Relaxed structures: amorphous SiO2/HfO2 with an oxide layer of 75% Cs and 25% Dy

Each slab has the added oxide between SiO2 below and HfO2 above. Learned potentials melted, quenched and relaxed it. DFT then relaxed only its middle, for up to 12 steps.

A slab (Cs6Dy2Hf24O102Si24), relaxed in r2SCAN:
158
Lattice="10.5 0 0 0 10.5 0 0 0 30" pbc="T T F"
O 9.89 1.242 5.12
O 2.17 0.05 5.161
O 4.675 0.869 5.186
O 7.197 1.579 5.363
O 4.207 8.718 5.523
O 5.341 3.475 5.641
Si 0.76 0.581 5.814
Si 3.661 10.243 5.791
Si 5.706 1.906 5.906
O 4.379 6.017 5.9
O 2.787 3.875 6.003
Si 8.631 1.666 6.114
Si 4.265 4.461 6.355
Si 4.683 7.5 6.513
O 0.191 9.733 6.52
O 1.183 1.843 6.739
O 8.65 3.185 6.703
O 0.354 4.46 6.671
O 6.298 7.531 6.775
Si 1.56 3.396 6.95
O 8.454 5.859 7.078
Si 9.352 4.511 7.306
O 8.646 0.603 7.356
O 3.704 10.429 7.416
O 5.608 1.663 7.523
Si 7.62 7.162 7.662
O 8.622 8.437 7.659
Si 9.533 9.768 7.663
O 3.813 7.754 7.869
O 4.452 4.374 7.98
Si 4.726 0.668 8.446
O 2.054 3.38 8.495
O 9.582 4.357 8.903
O 2.562 5.826 8.924
Si 3.199 4.348 9.073
O 10.234 9.878 9.119
O 5.758 10.094 9.113
O 7.141 6.775 9.171
Si 3.387 7.163 9.251
O 3.897 1.382 9.638
O 0.111 6.584 9.843
O 2.318 8.157 9.905
Si 10.05 5.103 10.247
O 4.662 6.84 10.175
Si 6.236 6.958 10.501
Si 0.261 10.046 10.632
O 1.69 0.284 10.684
O 3.344 4.216 10.706
Si 5.846 9.901 10.717
Si 1.165 7.397 10.761
O 0.731 4.209 10.909
Si 3.238 0.765 11.047
O 6.487 8.465 11.083
O 6.86 0.52 11.345
O 4.341 9.997 11.314
O 8.685 2.649 11.4
O 9.025 5.425 11.442
O 9.55 0.196 11.5
O 0.411 8.634 11.463
Si 2.07 4.72 11.653
O 6.537 5.892 11.676
O 1.945 6.364 11.74
Si 8.278 1.111 11.816
O 3.22 1.634 12.331
Si 7.92 5.74 12.599
Si 8.879 3.03 13.012
O 2.171 4.272 13.179
O 8.21 1.535 13.43
O 7.893 4.257 13.397
O 10.362 3.058 13.612
O 8.052 6.91 13.618
Cs 4.96 3.203 13.691
Cs 1.275 0.271 14.052
Cs 5.609 8.628 14.213
Si 1.093 3.888 14.42
O 0.437 5.118 15.156
O 1.997 2.928 15.339
Cs 9.99 7.643 15.523
O 2.986 8.568 15.631
Cs 3.042 5.828 16.368
Cs 8.03 3.878 16.607
O 1.585 0.429 17.035
Dy 3.111 2.224 17.141
O 4.417 0.381 17.228
O 4.817 3.682 17.198
Hf 2.926 9.504 17.259
O 1.538 8.768 18.694
O 6.633 2.056 18.83
O 1.581 2.537 18.78
Dy 0.224 0.404 18.892
O 9.44 2.331 18.905
O 6.649 5.696 18.856
O 4.085 8.893 18.933
O 9.443 8.952 18.914
O 6.595 9.079 18.922
O 1.414 5.631 18.964
O 9.423 5.621 18.971
Hf 5.369 3.897 19.114
O 4.159 5.736 19.056
Hf 5.452 0.386 19.201
O 4.125 2.099 19.178
Hf 0.217 3.95 19.433
Hf 0.198 7.324 19.426
Hf 5.525 7.347 19.442
O 1.742 0.359 20.432
Hf 8.046 2.094 20.42
Hf 2.809 5.628 20.543
Hf 8.011 5.587 20.482
Hf 2.797 9.089 20.538
Hf 8.089 9.17 20.453
Hf 2.729 2.174 20.569
O 6.93 3.854 20.591
O 6.922 0.369 20.669
O 6.947 7.362 20.822
O 4.234 0.227 20.915
O 9.418 0.367 20.872
O 1.602 3.907 20.908
O 4.149 3.917 20.917
O 1.637 7.387 20.853
O 9.423 3.901 20.99
O 4.195 7.39 21.012
O 9.443 7.351 20.985
O 3.039 2.112 22.631
O 8.29 2.106 22.627
O 3.032 5.621 22.635
O 8.284 5.616 22.628
O 3.03 9.119 22.632
O 8.28 9.117 22.625
O 0.317 2.114 22.819
O 5.566 2.114 22.819
O 0.31 5.616 22.826
O 5.559 5.617 22.828
O 0.308 9.117 22.826
O 5.558 9.115 22.827
Hf 4.445 0.366 23.114
Hf 9.695 0.365 23.111
Hf 4.45 3.863 23.115
Hf 9.701 3.861 23.11
Hf 4.443 7.367 23.12
Hf 9.695 7.366 23.112
Hf 1.782 2.114 24.213
Hf 7.034 2.111 24.21
Hf 1.781 5.616 24.217
Hf 7.033 5.614 24.212
Hf 1.778 9.117 24.216
Hf 7.031 9.114 24.212
O 0.631 0.369 24.641
O 3.074 0.366 24.588
O 5.883 0.367 24.64
O 8.324 0.361 24.585
O 0.637 3.863 24.639
O 3.077 3.865 24.584
O 5.889 3.862 24.64
O 8.328 3.86 24.578
O 0.631 7.366 24.639
O 3.072 7.371 24.592
O 5.884 7.365 24.642
O 8.324 7.366 24.582

A slab (Cs6Dy2Hf24O102Si24), relaxed in r2SCAN:
158
Lattice="10.5 0 0 0 10.5 0 0 0 30" pbc="T T F"
O 2.688 8.373 5.137
O 8.114 7.74 5.234
O 5.634 8.903 5.177
O 8.917 5.226 5.469
O 0.233 7.231 5.458
O 9.83 2.774 5.681
O 2.514 5.866 5.807
Si 4.132 8.754 5.839
O 7.098 3.295 5.886
Si 9.237 6.753 5.897
O 1.936 1.716 5.957
Si 1.753 7.309 5.984
Si 7.04 8.724 5.981
O 4.581 2.198 6.147
O 4.945 4.82 6.127
Si 8.638 3.799 6.182
O 7.721 10.191 6.2
O 3.812 10.216 6.447
Si 0.407 1.832 6.509
O 10.269 0.332 6.553
Si 5.612 3.394 6.551
Si 3.354 1.25 6.658
Si 3.883 5.871 6.702
O 4.424 7.41 6.727
Si 8.854 0.055 7.313
O 9.16 6.843 7.52
O 6.888 8.104 7.502
O 1.863 7.658 7.604
O 8.757 3.938 7.809
O 0.353 2.418 8.047
O 3.043 1.366 8.227
O 8.46 1.379 8.163
O 5.71 3.415 8.155
O 3.432 5.638 8.257
Si 8.254 7.881 8.374
O 9.001 9.326 8.357
Si 9.342 2.672 8.64
Si 2.546 6.866 8.882
O 1.215 6.404 9.736
O 10.406 0.189 9.801
Si 3.192 1.721 9.805
Si 5.61 3.625 9.758
O 8.028 7.285 9.816
O 3.463 7.603 10.005
O 4.146 2.993 10.116
O 9.663 2.704 10.235
O 5.75 5.192 10.245
O 3.727 0.4 10.546
O 1.754 2.09 10.498
Si 0.25 1.546 10.64
O 6.804 2.896 10.595
Si 0.811 7.092 11.149
O 0.814 8.711 11.114
Si 10.154 9.824 11.185
Si 8.437 7.41 11.368
Si 3.482 7.464 11.644
O 8.817 9.001 11.613
O 9.848 6.612 11.652
O 6.074 10.073 11.675
Si 5.953 5.68 11.805
Si 4.456 10.294 11.849
O 10.456 0.716 12.071
O 7.188 6.729 12.117
O 2.066 6.787 12.142
Si 7.23 3.194 12.186
O 4.61 6.481 12.229
O 3.664 8.928 12.25
O 8.511 3.942 12.654
O 6.041 4.317 12.703
O 7.056 1.809 12.972
Cs 0.953 4.003 12.953
Si 6.339 0.366 13.184
O 4.632 0.727 13.175
O 6.903 10.029 14.358
Dy 7.909 4.354 15.145
O 9.944 4.478 15.191
Cs 4.953 7.79 15.553
Cs 9.862 1.128 15.894
Cs 4.361 4.192 15.953
Cs 10.153 7.714 16.053
Cs 4.752 0.726 16.23
O 7.374 6.11 16.238
O 7.374 2.803 16.489
O 2.171 5.982 16.598
O 1.958 2.797 16.896
Dy 0.648 4.42 16.948
O 4.929 6.18 18.135
O 9.415 3.76 18.229
Hf 7.029 6.493 18.214
O 6.181 8.4 18.203
O 3.516 8.252 18.367
O 1.055 0.65 18.471
O 8.843 0.793 18.497
O 6.338 0.873 18.456
Hf 2.792 6.248 18.482
O 8.67 7.959 18.503
Hf 7.586 2.629 18.553
O 3.655 4.14 18.649
O 3.571 0.804 18.654
O 6.847 4.531 18.675
O 1.103 7.74 18.831
Hf 2.402 2.479 18.882
Hf 7.472 9.75 18.98
O 1.181 4.991 19.063
Hf 2.212 9.604 19.139
Hf 10.191 0.88 20.047
Hf 5.168 4.624 19.958
Hf 4.946 7.962 19.978
Hf 5.002 1 20.125
O 6.066 2.734 20.084
Hf 10.117 4.244 20.074
Hf 10.03 7.942 20.068
O 0.863 2.571 20.195
O 6.298 6.466 20.237
O 6.104 9.69 20.419
O 8.801 2.597 20.485
O 9.258 6.092 20.45
O 3.631 6.251 20.47
O 0.768 9.64 20.512
O 8.805 9.634 20.533
O 3.575 2.495 20.604
O 3.576 9.613 20.596
O 4.78 0.885 22.2
O 10.03 0.886 22.199
O 4.776 4.394 22.197
O 10.027 4.387 22.2
O 4.782 7.887 22.197
O 10.03 7.889 22.197
O 2.254 0.888 22.395
O 7.504 0.887 22.391
O 2.251 4.388 22.395
O 7.501 4.388 22.393
O 2.257 7.89 22.389
O 7.506 7.889 22.396
Hf 3.367 2.638 22.684
Hf 8.618 2.638 22.683
Hf 3.369 6.139 22.681
Hf 8.618 6.138 22.683
Hf 3.373 9.639 22.683
Hf 8.622 9.638 22.684
Hf 0.785 0.886 23.783
Hf 6.038 0.886 23.781
Hf 0.781 4.387 23.783
Hf 6.03 4.388 23.781
Hf 0.788 7.888 23.779
Hf 6.035 7.888 23.783
O 1.931 2.637 24.21
O 4.741 2.644 24.152
O 7.181 2.636 24.206
O 9.99 2.639 24.156
O 1.931 6.138 24.204
O 4.738 6.141 24.158
O 7.18 6.137 24.207
O 9.991 6.141 24.154
O 1.937 9.636 24.206
O 4.746 9.637 24.157
O 7.187 9.639 24.209
O 9.996 9.639 24.157

A slab (Cs6Dy2Hf24O102Si24), relaxed in r2SCAN:
158
Lattice="10.5 0 0 0 10.5 0 0 0 30" pbc="T T F"
O 8.064 9.692 5.057
O 6.904 7.275 5.298
O 8.141 2.042 5.498
O 1.685 6.778 5.568
O 9.667 7.594 5.572
O 1.143 9.414 5.562
O 4.306 6.373 5.694
Si 8.178 8.204 5.762
O 1.596 1.596 5.876
O 2.412 4.269 5.936
Si 8.206 0.493 6.052
Si 0.683 7.931 6.096
Si 2.838 5.842 6.222
O 10.346 3.455 6.251
Si 0.858 0.258 6.444
Si 5.647 7.048 6.35
Si 1.409 3.101 6.509
O 9.749 0.4 6.566
Si 8.802 3.103 6.575
O 8.108 4.556 6.75
O 6.993 0.261 7.147
O 5.395 8.51 7.08
O 7.948 8.412 7.383
O 6.148 6.028 7.499
O 0.767 7.976 7.726
O 2.857 6.079 7.816
Si 6.639 9.309 7.815
O 8.52 2.298 7.971
O 1.36 10.481 7.967
O 1.627 2.932 8.096
Si 7.375 5.182 8.067
Si 0.899 9.18 8.817
O 6.852 3.969 9.001
O 8.352 6.033 9.042
O 3.958 1.614 9.097
Si 2.743 2.728 9.247
Si 3.293 5.734 9.327
Si 7.739 2.655 9.383
O 3.538 4.137 9.422
O 6.472 9.14 9.361
O 9.91 9.446 9.472
O 6.53 1.663 9.82
O 4.617 6.591 9.75
O 1.905 8.975 10.065
Si 5.029 1.415 10.33
O 2.195 6.099 10.483
O 1.897 2.279 10.557
O 8.776 2.784 10.606
Si 8.268 6.153 10.662
Si 9.291 9.157 10.948
Si 6.417 9.471 10.927
O 8.812 7.615 11.059
O 5.186 10.482 11.067
O 6.728 5.884 11.171
Si 5.345 6.71 11.199
O 7.92 9.961 11.317
O 9.195 5.149 11.473
O 4.276 2.163 11.583
O 5.831 8.172 11.692
Si 1.655 9.274 11.658
Si 2.69 1.757 11.878
O 0.056 9.396 11.949
O 2.42 0.152 12.066
Si 8.947 3.611 12.061
Si 2.544 6.352 12.056
O 4.188 6.19 12.25
O 2.175 7.916 12.435
O 10.42 3.361 12.754
O 7.74 3.465 13.04
O 1.797 5.291 13.009
O 2.386 2.671 13.142
Si 1.248 3.777 13.575
Cs 9.585 7.066 14.04
Cs 5.137 3.903 14.072
O 8.702 9.742 14.727
Cs 4.161 10.009 14.782
O 1.254 3.807 15.151
O 1.614 0.431 15.324
Cs 7.625 1.792 15.673
Dy 10.296 10.003 16.014
Cs 2.068 6.616 16.248
Cs 7.099 8.043 16.321
Dy 1.766 2.089 16.595
O 3.972 1.39 16.826
O 10.075 8.009 16.873
O 4.281 8.233 16.894
O 10.115 1.434 16.959
O 8.534 9.998 18.509
O 5.862 3.063 18.646
O 3.301 3.205 18.604
O 8.612 6.341 18.646
O 0.61 9.97 18.645
Hf 4.615 1.41 18.66
O 8.617 3.019 18.702
O 0.677 3.066 18.665
O 3.357 6.29 18.708
O 5.875 6.358 18.69
Hf 4.607 8.036 18.746
O 5.599 10.013 18.7
O 0.622 6.339 18.778
Hf 9.817 8.129 18.83
Hf 9.738 1.215 18.931
Hf 4.542 4.716 19.206
Hf 9.75 4.695 19.172
O 2.995 1.036 19.85
O 3.005 8.421 19.956
Hf 7.104 9.967 20.143
Hf 7.195 2.927 20.239
Hf 1.962 2.979 20.194
Hf 1.965 6.479 20.22
Hf 7.229 6.489 20.229
O 8.297 8.239 20.3
Hf 1.764 9.968 20.259
O 8.279 1.175 20.416
O 5.775 1.297 20.64
O 3.097 4.704 20.633
O 8.345 4.711 20.59
O 5.812 8.18 20.645
O 0.546 1.264 20.652
O 0.581 4.671 20.712
O 5.834 4.694 20.731
O 0.556 8.186 20.654
O 1.705 2.969 22.341
O 6.961 2.965 22.349
O 1.71 6.464 22.341
O 6.96 6.459 22.346
O 1.705 9.962 22.34
O 6.955 9.968 22.348
O 4.431 2.965 22.535
O 9.681 2.969 22.546
O 4.433 6.465 22.543
O 9.682 6.468 22.538
O 4.429 9.967 22.543
O 9.675 9.965 22.533
Hf 0.291 1.215 22.821
Hf 5.546 1.217 22.832
Hf 0.296 4.719 22.826
Hf 5.547 4.714 22.829
Hf 0.295 8.219 22.823
Hf 5.543 8.216 22.829
Hf 2.958 2.964 23.925
Hf 8.209 2.966 23.936
Hf 2.957 6.464 23.929
Hf 8.211 6.465 23.931
Hf 2.954 9.965 23.928
Hf 8.209 9.964 23.93
O 1.658 1.215 24.294
O 6.911 1.219 24.308
O 9.353 1.211 24.349
O 1.66 4.72 24.304
O 4.102 4.711 24.348
O 6.912 4.715 24.307
O 1.662 8.217 24.298
O 6.914 8.215 24.299
O 4.1 1.219 24.353
O 9.355 4.72 24.354
O 4.103 8.214 24.354
O 9.356 8.218 24.351

A slab (Cs6Dy2Hf24O102Si24), relaxed in r2SCAN:
158
Lattice="10.5 0 0 0 10.5 0 0 0 30" pbc="T T F"
O 3.106 8.949 5.17
O 0.48 10.253 5.199
O 5.95 8.423 5.322
O 4.925 0.256 5.651
Si 4.584 9.181 5.848
O 8.492 9.428 5.758
O 8.967 1.576 5.9
Si 1.683 9.349 5.893
O 7.892 6.78 5.996
Si 9.61 0.079 6.078
Si 7.364 8.308 6.166
O 0.907 7.991 6.287
O 6.48 2.259 6.414
O 8.209 4.13 6.59
O 10.202 5.732 6.709
Si 8.014 2.541 6.822
Si 5.309 1.259 6.855
Si 8.597 5.654 6.94
O 3.987 2.076 7.223
O 2.145 10.183 7.205
Si 0.682 6.831 7.365
O 4.511 8.769 7.442
O 10.131 0.107 7.635
O 2.105 6.207 7.737
O 7.072 8.589 7.749
O 5.833 0.377 8.118
Si 1.116 0.447 8.198
O 1.533 2.036 8.183
O 8.243 2.182 8.394
Si 3.064 2.583 8.421
Si 5.747 9.278 8.388
O 3.358 4.165 8.489
O 8.265 6.064 8.49
O 0.012 7.313 8.77
Si 2.675 5.5 9.056
O 1.292 10.35 9.646
Si 9.256 6.672 9.658
O 3.572 1.918 9.793
Si 8.762 2.212 9.92
O 3.582 6.539 9.924
O 5.541 9.014 9.983
O 1.54 4.994 10.088
O 10.167 2.894 10.439
O 8.785 0.667 10.459
O 8.802 7.916 10.577
O 9.322 5.462 10.716
O 7.896 3.272 10.764
Si 1.599 9.944 11.141
O 2.013 8.38 11.167
Cs 5.844 4.874 11.303
Si 3.063 7.182 11.349
Si 3.378 1.917 11.386
Si 9.381 4.017 11.516
Si 5.581 8.772 11.605
Si 1.702 4.604 11.665
O 2.648 0.509 11.789
O 2.656 3.298 11.849
Si 9.296 0.198 11.928
O 4.839 1.999 12.024
O 6.719 7.714 12.03
O 0.259 9.991 11.994
O 4.303 7.864 12.085
Si 8.344 7.976 12.171
O 2.516 5.938 12.259
O 0.326 4.366 12.392
O 8.327 9.583 12.528
O 5.565 10.084 12.527
O 9.487 1.452 12.905
O 8.555 3.853 13.023
Si 5.493 1.081 13.226
O 9.023 7.104 13.265
O 6.956 1.728 13.385
Si 8.405 2.373 13.706
O 4.58 1.247 14.5
Cs 0.709 8.371 14.589
Cs 4.752 4.255 15.174
Cs 5.611 8.034 15.186
Cs 1.212 1.349 15.334
O 8.765 2.312 15.251
Cs 9.032 5.354 15.66
O 6.413 10.419 16.036
O 9.474 10.001 16.326
O 3.422 9.916 16.375
Hf 8.033 0.835 16.625
Hf 4.685 0.943 16.625
O 3.26 2.594 16.662
O 6.421 2.47 16.759
O 4.952 7.424 18.241
O 8.53 2.036 18.296
O 4.769 4.61 18.314
O 7.975 7.406 18.252
Dy 9.742 8.883 18.334
O 1.079 2.094 18.387
O 1.167 4.628 18.396
O 8.278 4.566 18.435
Dy 3.174 8.877 18.356
O 1.207 9.804 18.437
O 5.009 10.124 18.431
O 7.886 10.107 18.427
O 4.702 2.099 18.548
Hf 2.908 3.212 18.568
Hf 6.451 3.312 18.621
Hf 10.021 3.31 18.944
Hf 6.456 8.582 18.918
O 2.808 7.034 19.582
O 10.155 7.016 19.555
Hf 4.704 5.972 19.823
Hf 1.212 0.655 19.939
Hf 8.221 6.028 19.861
Hf 1.261 5.891 19.997
Hf 4.724 0.794 20.08
Hf 8.252 0.801 20.063
O 2.885 1.876 20.132
O 6.57 1.952 20.137
O 6.465 4.665 20.332
O 6.465 7.149 20.315
O 9.994 1.936 20.387
O 3.032 4.603 20.382
O 3.068 9.895 20.389
O 9.863 9.891 20.359
O 9.945 4.639 20.479
O 6.474 9.898 20.525
O 1.224 0.534 22.093
O 4.726 0.534 22.097
O 8.226 0.535 22.096
O 1.227 5.786 22.102
O 4.726 5.782 22.1
O 8.229 5.786 22.099
O 1.229 3.259 22.292
O 4.728 3.255 22.293
O 8.229 3.259 22.297
O 1.229 8.507 22.295
O 4.729 8.505 22.291
O 8.227 8.507 22.293
Hf 2.979 4.373 22.582
Hf 6.479 4.371 22.581
Hf 9.978 4.374 22.584
Hf 2.98 9.62 22.577
Hf 6.479 9.622 22.58
Hf 9.977 9.622 22.578
Hf 1.228 1.784 23.679
Hf 4.727 1.783 23.683
Hf 8.228 1.784 23.683
Hf 1.227 7.036 23.687
Hf 4.728 7.035 23.683
Hf 8.227 7.035 23.684
O 2.978 0.488 24.047
O 9.978 0.489 24.05
O 6.479 0.488 24.054
O 2.978 2.93 24.107
O 6.477 2.929 24.108
O 9.981 2.929 24.107
O 2.979 5.739 24.055
O 6.478 5.739 24.053
O 9.977 5.74 24.058
O 2.979 8.181 24.107
O 6.476 8.18 24.108
O 9.977 8.183 24.106

A slab (Cs6Dy2Hf24O102Si24), relaxed in r2SCAN:
158
Lattice="10.5 0 0 0 10.5 0 0 0 30" pbc="T T F"
O 5.563 3.87 5.134
O 8.309 4.967 5.148
O 2.836 3.386 5.368
O 0.028 6.51 5.407
O 0.514 9.245 5.523
O 0.252 3.848 5.631
O 1.137 1.319 5.826
Si 7.028 4.199 5.836
Si 9.777 5.136 5.87
O 6.629 0.207 6.028
O 9.182 0.542 6.047
O 7.637 2.713 6.044
Si 4.324 3.213 6.01
O 4.456 1.588 6.139
Si 1.472 2.885 6.104
Si 0.607 7.782 6.237
O 4.326 9.26 6.187
Si 0.201 0.11 6.359
Si 7.81 1.194 6.544
Si 5.103 0.162 6.58
O 2.194 7.564 6.556
O 6.644 5.121 7.131
Si 3.623 8.075 7.126
O 4.559 6.758 7.34
O 4.365 4.037 7.432
O 9.522 5.233 7.457
O 10.154 7.907 7.561
O 1.792 2.909 7.696
Si 5.218 5.362 7.899
O 0.399 10.289 7.98
O 7.838 1.337 8.145
O 5.194 0.178 8.188
O 3.38 8.829 8.552
Si 10.381 8.952 8.793
O 8.214 3.617 9.003
Si 9.235 4.839 8.967
Si 1.35 3.164 9.254
Si 4.456 9.775 9.29
Si 7.817 2.163 9.53
O 0.197 4.337 9.53
O 5.684 5.553 9.45
O 8.977 9.099 9.616
O 1.005 8.371 9.741
O 8.403 5.993 9.792
O 0.795 1.767 9.893
O 5.673 8.898 9.917
O 2.636 3.602 10.085
O 6.401 2.244 10.32
Si 6.928 5.778 10.506
O 3.694 10.489 10.518
O 8.862 1.756 10.718
Si 10.371 1.331 11.15
Si 9.145 9.045 11.237
Si 6.208 8.638 11.395
Si 3.14 4.216 11.511
O 7.114 4.518 11.508
O 6.533 7.06 11.469
Dy 1.383 7.334 11.464
O 4.686 3.795 11.621
O 2.827 5.771 11.573
O 10.174 10.271 11.562
Si 6.159 3.191 11.661
O 7.6 9.419 11.827
O 9.744 7.757 11.944
Si 3.515 10.036 12.072
O 2.523 8.859 12.421
O 5.119 9.418 12.414
O 0.542 1.892 12.506
O 2.475 3.499 12.811
O 3.141 0.878 12.892
O 6.498 2.39 12.999
Si 1.985 2.049 13.342
Dy 6.652 0.328 13.674
Cs 0.005 9.037 14.477
O 8.289 0.017 14.949
O 1.709 2.008 14.883
Cs 9.332 3.027 15.192
O 5.748 10.485 15.539
O 9.608 6.084 15.644
Cs 2.292 5.35 15.937
Cs 6.599 5.802 15.896
Cs 2.981 10.009 15.975
Hf 7.3 10.09 16.646
O 4.789 7.785 16.762
Si 9.693 7.009 16.923
O 8.431 8.165 16.963
O 0.721 7.615 17.112
Cs 4.655 2.528 17.318
O 7.501 1.34 17.456
O 9.349 6.304 18.379
O 2.529 1.199 18.551
O 6.861 3.889 18.579
O 2.398 3.966 18.57
Hf 4.681 7.959 18.622
O 6.527 9.316 18.58
O 10.017 1.195 18.687
O 9.924 3.719 18.697
O 2.928 9.145 18.695
Hf 8.298 2.479 18.936
O 3.204 6.634 19.074
O 6.213 6.666 19.101
Hf 1.342 7.902 19.077
O 9.923 8.831 19.081
Hf 1.119 2.432 19.152
Hf 8.061 7.789 19.198
O 4.756 1.09 20.125
Hf 2.961 0.079 20.192
Hf 2.769 5.014 20.177
Hf 6.539 4.981 20.209
Hf 9.843 5.113 20.216
O 0.986 6.295 20.222
O 8.026 1.044 20.316
Hf 9.93 10.422 20.298
Hf 6.29 10.424 20.363
O 4.653 4.31 20.618
O 8.217 6.297 20.582
O 1.155 1.111 20.693
O 8.211 3.732 20.747
O 4.72 9.028 20.685
O 1.262 9.11 20.729
O 1.095 3.799 20.78
O 8.066 9.055 20.777
O 2.909 4.99 22.406
O 6.408 4.989 22.406
O 9.911 4.995 22.412
O 2.9 10.24 22.393
O 6.405 10.237 22.392
O 9.903 10.241 22.393
O 2.904 2.463 22.597
O 6.407 2.462 22.594
O 9.907 2.467 22.601
O 2.909 7.71 22.59
O 6.407 7.708 22.59
O 9.908 7.713 22.598
Hf 1.157 3.581 22.893
Hf 4.657 3.578 22.886
Hf 8.156 3.581 22.891
Hf 1.159 8.829 22.874
Hf 4.658 8.827 22.872
Hf 8.156 8.826 22.876
Hf 2.903 0.988 23.98
Hf 6.405 0.988 23.979
Hf 9.904 0.988 23.982
Hf 2.91 6.244 23.988
Hf 6.408 6.242 23.989
Hf 9.91 6.245 23.994
O 1.152 10.194 24.349
O 4.655 10.195 24.344
O 8.153 10.194 24.349
O 1.155 2.135 24.415
O 4.655 2.136 24.41
O 8.153 2.136 24.413
O 1.165 4.948 24.369
O 4.66 4.947 24.361
O 8.158 4.947 24.366
O 1.162 7.391 24.408
O 4.658 7.392 24.409
O 8.156 7.39 24.41

A slab (Cs6Dy2Hf24O102Si24), relaxed in r2SCAN:
158
Lattice="10.5 0 0 0 10.5 0 0 0 30" pbc="T T F"
O 8.124 0.929 5.15
O 7.974 6.078 5.294
O 0.269 1.223 5.422
O 9.106 3.44 5.351
O 7.489 8.835 5.367
O 5.513 0.102 5.463
Si 9.298 1.867 5.788
Si 7.098 10.354 5.812
O 2.879 0.58 5.962
Si 7.268 7.373 6.048
O 4.642 2.486 6.055
Si 8.251 4.642 6.072
O 5.643 7.14 6.087
O 1.047 9.253 6.227
Si 1.318 0.357 6.343
Si 4.408 0.924 6.346
O 6.774 4.021 6.272
O 4.247 4.987 6.309
O 2.831 7.26 6.406
Si 5.257 3.793 6.741
Si 4.265 6.544 6.729
Si 1.547 7.996 7.133
O 7.22 0.104 7.424
O 9.171 1.807 7.408
O 0.276 7.023 7.415
O 9.016 5.047 7.462
O 8.074 7.434 7.481
O 4.71 0.629 7.937
O 1.049 0.831 7.879
Si 9.333 6.546 8.036
O 5.75 8.758 8.24
O 5.366 3.629 8.354
O 4.401 6.579 8.351
O 2.059 8.61 8.54
Si 6.03 10.327 8.477
Si 10.263 1.562 8.561
O 2.837 3.448 8.914
O 0.236 3.007 9.125
Si 5.113 7.682 9.283
Si 4.33 3.531 9.581
O 9.241 6.732 9.621
O 9.617 0.822 9.793
Si 1.517 3.635 9.851
O 6.54 10.394 10.03
Si 2.503 8.694 10.088
O 4.095 8.559 10.166
O 1.05 5.117 10.302
O 5.996 6.878 10.352
O 4.467 4.839 10.485
O 4.363 2.318 10.702
O 10.128 9.001 10.743
O 2.158 10.077 10.825
O 1.905 7.451 10.903
Si 9.232 7.656 10.945
Si 9.787 0.026 11.163
O 1.838 2.862 11.24
Si 5.553 5.681 11.389
O 7.829 8.27 11.44
Si 1.13 6.211 11.508
Si 7.032 9.78 11.511
O 8.361 0.213 11.898
Si 3.269 2.467 11.918
O 6.781 4.959 12.04
O 10.107 6.689 11.972
Cs 9.034 3.382 12.081
O 0.348 0.623 12.229
Si 1.864 10.433 12.404
O 4.501 6.191 12.588
O 6.026 9.813 12.689
O 2.965 1.121 12.765
O 1.875 5.595 12.798
O 3.674 3.637 12.97
Si 3.398 5.231 13.357
O 1.81 9.294 13.477
Cs 4.379 8.743 14.41
Cs 9.498 9.505 14.515
O 3.485 5.445 14.911
Cs 6.623 5.65 14.921
Cs 3.415 2.445 15.772
O 8.939 2.812 15.843
Cs 1.512 7.106 16.086
O 1.216 0.749 16.592
Dy 7.12 2.173 16.808
O 8.706 0.381 16.994
O 5.704 3.85 17.028
Hf 10.179 1.785 17.069
O 7.908 3.065 18.502
O 0.187 3.411 18.475
O 3.713 8.74 18.52
O 10.341 8.759 18.47
O 6.749 0.822 18.633
O 3.363 3.514 18.643
O 3.424 6.006 18.612
O 6.947 8.742 18.629
O 3.75 0.835 18.654
Hf 5.137 4.715 18.719
O 7.118 5.754 18.733
O 0.07 5.951 18.722
Dy 1.807 10.101 18.682
O 10.37 0.844 18.89
Hf 8.707 9.932 18.905
Hf 8.894 4.733 19.142
Hf 1.803 4.74 19.167
Hf 5.258 9.935 19.161
O 5.446 3.273 20.089
Hf 3.582 2.121 20.182
Hf 7.141 2.104 20.229
Hf 7.002 7.313 20.19
Hf 3.529 7.417 20.159
Hf 0.019 7.494 20.157
Hf 0.115 2.186 20.345
O 1.771 8.504 20.268
O 8.739 8.501 20.429
O 8.657 0.712 20.638
O 1.848 0.842 20.606
O 1.779 3.355 20.593
O 5.25 6.013 20.56
O 5.278 8.527 20.587
O 5.295 0.794 20.738
O 8.929 3.371 20.653
O 1.82 6.029 20.698
O 8.795 6.032 20.691
O 0.045 1.918 22.347
O 3.544 1.925 22.344
O 7.045 1.925 22.346
O 3.545 7.176 22.349
O 0.048 7.168 22.351
O 7.044 7.177 22.351
O 0.047 4.642 22.541
O 3.546 4.65 22.544
O 7.049 4.651 22.539
O 0.045 9.892 22.532
O 3.546 9.899 22.546
O 7.044 9.899 22.544
Hf 1.794 0.512 22.825
Hf 5.295 0.515 22.831
Hf 8.796 0.514 22.826
Hf 1.795 5.763 22.834
Hf 5.297 5.768 22.829
Hf 8.799 5.765 22.833
Hf 0.045 3.174 23.932
Hf 3.544 3.177 23.93
Hf 7.046 3.181 23.928
Hf 0.045 8.429 23.93
Hf 3.545 8.427 23.935
Hf 7.045 8.431 23.935
O 1.794 1.882 24.297
O 5.292 1.887 24.3
O 8.794 1.884 24.299
O 1.798 7.135 24.305
O 5.293 7.136 24.303
O 8.796 7.137 24.304
O 1.793 4.324 24.362
O 5.298 4.327 24.354
O 8.796 4.327 24.359
O 1.79 9.577 24.356
O 5.296 9.579 24.363
O 8.799 9.579 24.355
